Relaxed structures: P63mc CdS(10-10) on Fm-3m MgO(100)

3 cells of CdS(10-10) on 10 of MgO(100), with [1-210] along [001]; the film is strained by +3.2% and +0.9% in the plane and −2.1% along its normal. The learned potential PET-MAD placed the film on the substrate, for up to three pairs of terminations. DFT then relaxed up to 6 Å on each side of the interface, with the rest of the substrate held and the rest of the film rigid, and the same atoms of each slab alone.

The interface (36 Cd, 90 Mg, 90 O and 36 S atoms), relaxed in r2SCAN+rVV10:
252
Lattice="2.9591 2.9591 0 -14.7953 14.7953 0 0 0 51.84" pbc="T T F"
O 1.477 1.479 6.767
Mg -0.003 2.959 6.783
Mg 2.956 2.959 6.783
O -1.482 4.438 6.767
O 1.477 4.438 6.767
Mg -2.962 5.918 6.783
Mg -0.003 5.918 6.783
O -4.441 7.397 6.767
O -1.482 7.397 6.767
Mg -5.921 8.877 6.783
Mg -2.962 8.877 6.783
O -7.4 10.356 6.767
O -4.441 10.357 6.767
Mg -8.88 11.836 6.783
Mg -5.921 11.836 6.783
O -10.359 13.316 6.767
O -7.4 13.316 6.767
Mg -11.839 14.795 6.783
Mg -8.88 14.795 6.783
O -10.359 16.275 6.767
Mg 1.477 1.479 8.871
O -0.003 2.958 8.89
O 2.956 2.958 8.89
Mg -1.482 4.439 8.871
Mg 1.477 4.439 8.871
O -2.962 5.918 8.89
O -0.003 5.918 8.89
Mg -4.441 7.397 8.871
Mg -1.482 7.397 8.871
O -5.921 8.877 8.89
O -2.962 8.877 8.89
Mg -7.4 10.357 8.871
Mg -4.441 10.357 8.871
O -8.88 11.836 8.89
O -5.921 11.836 8.89
Mg -10.359 13.316 8.871
Mg -7.4 13.316 8.871
O -11.839 14.795 8.89
O -8.88 14.795 8.89
Mg -10.359 16.275 8.871
O 1.478 1.479 10.983
Mg -0.002 2.959 10.966
Mg 2.957 2.959 10.966
O -1.481 4.438 10.983
O 1.478 4.438 10.983
Mg -2.961 5.918 10.966
Mg -0.002 5.918 10.966
O -4.44 7.397 10.983
O -1.481 7.397 10.983
Mg -5.92 8.877 10.966
Mg -2.961 8.877 10.966
O -7.4 10.356 10.983
O -4.44 10.356 10.983
Mg -8.879 11.836 10.966
Mg -5.92 11.836 10.966
O -10.358 13.315 10.983
O -7.399 13.315 10.983
Mg -11.838 14.795 10.966
Mg -8.879 14.795 10.966
O -10.358 16.274 10.983
O 0 0 13.066
Mg -1.479 1.479 13.066
Mg 1.48 1.48 13.066
O -2.959 2.959 13.066
O 0 2.959 13.066
Mg -4.439 4.439 13.066
Mg -1.48 4.439 13.066
O -5.918 5.918 13.066
O -2.959 5.918 13.066
Mg -7.398 7.398 13.066
Mg -4.439 7.398 13.066
O -8.877 8.877 13.066
O -5.918 8.877 13.066
Mg -10.357 10.357 13.066
Mg -7.398 10.357 13.066
O -11.836 11.836 13.066
O -8.877 11.836 13.066
Mg -13.316 13.316 13.066
Mg -10.357 13.316 13.066
O -11.836 14.795 13.066
Mg 0 0 15.158
O -1.479 1.479 15.158
O 1.48 1.48 15.158
Mg -2.959 2.959 15.158
Mg 0 2.959 15.158
O -4.439 4.439 15.158
O -1.48 4.439 15.158
Mg -5.918 5.918 15.158
Mg -2.959 5.918 15.158
O -7.398 7.398 15.158
O -4.439 7.398 15.158
Mg -8.877 8.877 15.158
Mg -5.918 8.877 15.158
O -10.357 10.357 15.158
O -7.398 10.357 15.158
Mg -11.836 11.836 15.158
Mg -8.877 11.836 15.158
O -13.316 13.316 15.158
O -10.357 13.316 15.158
Mg -11.836 14.795 15.158
O 0 0 17.251
Mg -1.48 1.48 17.251
Mg 1.48 1.48 17.251
O -2.959 2.959 17.251
O 0 2.959 17.251
Mg -4.439 4.439 17.251
Mg -1.48 4.439 17.251
O -5.918 5.918 17.251
O -2.959 5.918 17.251
Mg -7.398 7.398 17.251
Mg -4.439 7.398 17.251
O -8.877 8.877 17.251
O -5.918 8.877 17.251
Mg -10.357 10.357 17.251
Mg -7.398 10.357 17.251
O -11.836 11.836 17.251
O -8.877 11.836 17.251
Mg -13.316 13.316 17.251
Mg -10.357 13.316 17.251
O -11.836 14.795 17.251
Mg -2.952 2.953 19.347
O -4.439 4.439 19.343
O -1.472 4.431 19.342
Mg -2.959 5.919 19.344
O -10.351 10.351 19.34
Mg -11.835 11.835 19.347
Mg -8.867 11.826 19.347
O -10.361 13.32 19.34
O -1.468 1.468 19.357
Mg 0.007 2.953 19.358
Mg -5.92 5.92 19.355
O -7.389 7.39 19.363
O -4.438 7.398 19.354
Mg -8.868 8.868 19.361
Mg -5.915 8.875 19.367
O -7.385 10.344 19.354
O -13.322 13.322 19.359
Mg -14.791 14.792 19.356
Mg -11.836 14.795 19.359
O -13.313 16.273 19.359
O -2.95 2.951 21.416
Mg -4.428 4.429 21.44
Mg -1.465 4.425 21.425
O -2.971 5.931 21.42
Mg -4.439 7.399 21.448
Mg -10.348 10.348 21.439
O -11.835 11.835 21.416
O -8.86 11.819 21.413
Mg -10.354 13.312 21.423
Mg -13.313 16.274 21.444
Mg -1.472 1.473 21.487
O 0.03 2.93 21.472
O -5.907 5.908 21.483
Mg -7.392 7.394 21.505
O -8.867 8.868 21.458
O -5.892 8.852 21.493
Mg -7.376 10.336 21.476
Mg -13.307 13.308 21.488
O -14.787 14.788 21.511
O -11.861 14.821 21.48
O -10.328 13.286 23.432
Mg -2.955 2.956 23.523
O -4.422 4.423 23.538
O -1.499 4.458 23.45
Mg -2.909 5.869 23.474
Mg -8.878 11.836 23.469
Mg -8.858 14.775 23.529
O -1.468 1.472 23.561
Mg -5.899 5.902 23.558
O -7.375 7.378 23.572
Mg -8.876 8.877 23.569
O -7.415 10.375 23.58
O -13.304 13.306 23.591
O -7.396 13.313 23.568
Mg -11.767 14.728 23.625
Mg -14.784 14.788 23.596
Mg -0.066 3.028 23.65
Mg -5.937 8.899 23.722
O -4.355 7.317 23.77
O -13.306 16.269 23.895
Cd 1.213 1.768 26.223
S -0.559 3.545 26.285
Cd -4.011 6.993 26.257
S -5.763 8.751 26.338
S -10.61 13.613 26.374
Cd -8.928 11.935 26.876
S -4.615 4.64 27.142
Cd -2.699 2.727 27.302
S -14.437 14.461 27.316
S -9.519 9.566 27.37
Cd -7.682 7.711 27.512
Cd -12.643 12.688 27.506
Cd -5.133 5.171 29.633
Cd -0.297 0.335 29.723
S -2.112 2.141 29.737
S -6.973 7.002 29.824
Cd -10.126 10.164 29.81
S -11.925 11.955 29.83
Cd -1.244 4.231 30.878
S -3.065 6.063 30.864
Cd -6.176 9.162 30.878
S -7.997 10.994 30.864
Cd -11.108 14.094 30.878
S -12.929 15.926 30.864
Cd 1.224 1.766 33.24
Cd -3.708 6.698 33.24
Cd -8.64 11.63 33.24
S -0.601 3.595 33.254
S -5.533 8.527 33.254
S -10.464 13.459 33.254
Cd -2.724 2.751 34.397
S -4.545 4.583 34.384
Cd -7.655 7.683 34.397
S -9.477 9.515 34.384
Cd -12.587 12.615 34.397
S -14.409 14.447 34.384
Cd -0.256 0.287 36.76
S -2.08 2.115 36.774
Cd -5.188 5.219 36.76
S -7.012 7.047 36.774
Cd -10.119 10.15 36.76
S -11.944 11.979 36.774
Cd -1.244 4.231 37.917
S -3.065 6.063 37.904
Cd -6.176 9.162 37.917
S -7.997 10.994 37.904
Cd -11.108 14.094 37.917
S -12.929 15.926 37.904
Cd 1.224 1.766 40.28
S -0.601 3.595 40.294
Cd -3.708 6.698 40.28
S -5.533 8.527 40.294
Cd -8.64 11.63 40.28
S -10.464 13.459 40.294
Cd -2.756 2.791 41.368
S -4.569 4.602 41.435
Cd -7.688 7.722 41.368
S -9.501 9.534 41.435
Cd -12.62 12.654 41.368
S -14.433 14.465 41.435
S -2.138 2.179 43.793
S -7.069 7.11 43.793
S -12.001 12.042 43.793
Cd -0.279 0.318 43.874
Cd -5.211 5.249 43.874
Cd -10.143 10.181 43.874
Cd -1.566 4.566 44.349
Cd -6.498 9.498 44.349
Cd -11.43 14.429 44.349
S -3.204 6.2 45.041
S -8.136 11.132 45.041
S -13.067 16.064 45.041

The strained slab of P63mc CdS(10-10) alone (36 Cd and 36 S atoms), relaxed in r2SCAN+rVV10:
72
Lattice="2.9591 2.9591 0 -14.7953 14.7953 0 0 0 32" pbc="T T F"
S -0.583 3.59 6.54
S -5.515 8.522 6.54
S -10.447 13.454 6.54
Cd 1.056 1.956 7.231
Cd -3.876 6.888 7.231
Cd -8.807 11.819 7.231
Cd -2.592 2.641 7.704
Cd -7.524 7.573 7.703
Cd -12.456 12.505 7.704
S -4.45 4.503 7.786
S -9.382 9.435 7.785
S -14.314 14.367 7.785
S -1.954 1.995 10.146
S -6.886 6.926 10.146
S -11.818 11.858 10.146
Cd -0.138 0.186 10.207
Cd -5.07 5.118 10.208
Cd -10.002 10.05 10.207
Cd -1.094 4.09 11.296
S -2.915 5.923 11.283
Cd -6.025 9.022 11.296
S -7.847 10.854 11.283
Cd -10.957 13.954 11.296
S -12.779 15.786 11.283
Cd 1.374 1.626 13.659
S -0.451 3.455 13.673
Cd -3.558 6.558 13.659
S -5.382 8.387 13.673
Cd -8.489 11.49 13.659
S -10.314 13.318 13.673
Cd -2.573 2.611 14.816
S -4.395 4.443 14.803
Cd -7.505 7.543 14.816
S -9.326 9.375 14.803
Cd -12.437 12.475 14.816
S -14.258 14.307 14.803
Cd -0.105 0.147 17.179
S -1.93 1.975 17.193
Cd -5.037 5.079 17.179
S -6.862 6.907 17.193
Cd -9.969 10.01 17.179
S -11.794 11.839 17.193
Cd -1.094 4.09 18.336
S -2.915 5.923 18.323
Cd -6.025 9.022 18.336
S -7.847 10.854 18.323
Cd -10.957 13.954 18.336
S -12.779 15.786 18.323
Cd 1.374 1.626 20.698
S -0.451 3.455 20.713
Cd -3.558 6.558 20.698
S -5.382 8.387 20.713
Cd -8.489 11.49 20.698
S -10.314 13.318 20.713
Cd -2.606 2.651 21.787
Cd -7.538 7.582 21.787
Cd -12.47 12.514 21.787
S -4.419 4.462 21.854
S -9.35 9.394 21.854
S -14.282 14.325 21.854
S -1.987 2.038 24.212
S -6.919 6.97 24.212
S -11.851 11.902 24.212
Cd -0.129 0.177 24.293
Cd -5.06 5.109 24.293
Cd -9.992 10.041 24.293
Cd -1.415 4.426 24.767
Cd -6.347 9.357 24.767
Cd -11.279 14.289 24.767
S -3.053 6.06 25.46
S -7.985 10.992 25.46
S -12.917 15.924 25.46
